Relaxed crystal structures

Cu2NiO4 (Fd-3m), relaxed in r2SCAN:
{"group": "Fd-3m", "origin": 2, "cell": {"a": 8.216}, "sites": [["Ni", "8a", 0.125, 0.125, 0.125], ["Cu", "16d", 0.5, 0.5, 0.5], ["O", "32e", 0.2574, 0.2574, 0.2574]]}

NiPd2O4 (Fd-3m), relaxed in r2SCAN:
{"group": "Fd-3m", "origin": 2, "cell": {"a": 8.565}, "sites": [["Ni", "8a", 0.125, 0.125, 0.125], ["Pd", "16d", 0.5, 0.5, 0.5], ["O", "32e", 0.2526, 0.2526, 0.2526]]}

NiPd2O4 (C2/m), relaxed in PBE+U:
{"group": "C2/m", "cell": {"a": 10.765, "b": 6.108, "c": 6.308, "beta": 125.4}, "sites": [["Ni", "4i", 0.3742, 0, 0.6425], ["Pd", "2a", 0, 0, 0], ["Pd", "2c", 0, 0, 0.5], ["Pd", "4e", 0.25, 0.25, 0], ["O", "4i", 0.2309, 0, 0.2532], ["O", "4i", 0.2428, 0, 0.7776], ["O", "8j", 0.0156, 0.2349, 0.7857]]}

NiRh2O4 (Imma), relaxed in r2SCAN:
{"group": "Imma", "cell": {"a": 5.954, "b": 6.233, "c": 8.218}, "sites": [["Ni", "4e", 0, 0.25, 0.6377], ["Rh", "4a", 0, 0, 0], ["Rh", "4c", 0.25, 0.25, 0.25], ["O", "8h", 0, 0.0279, 0.2484], ["O", "8i", 0.2274, 0.25, 0.0013]]}

CrV2O4 (I41md), relaxed in r2SCAN:
{"group": "I4_1md", "cell": {"a": 6.18, "c": 7.064}, "sites": [["Cr", "4a", 0, 0, 0], ["V", "8b", 0, 0.22, 0.5481], ["O", "8b", 0, 0.19, 0.2466], ["O", "8b", 0, 0.2616, 0.8278]]}

Cu2CoO4 (Fd-3m), relaxed in r2SCAN:
{"group": "Fd-3m", "origin": 2, "cell": {"a": 8.21}, "sites": [["Co", "8a", 0.125, 0.125, 0.125], ["Cu", "16d", 0.5, 0.5, 0.5], ["O", "32e", 0.2577, 0.2577, 0.2577]]}

Ni2PdO4 (Fd-3m), relaxed in r2SCAN:
{"group": "Fd-3m", "origin": 2, "cell": {"a": 8.35}, "sites": [["Pd", "8a", 0.125, 0.125, 0.125], ["Ni", "16d", 0.5, 0.5, 0.5], ["O", "32e", 0.2673, 0.2673, 0.2673]]}
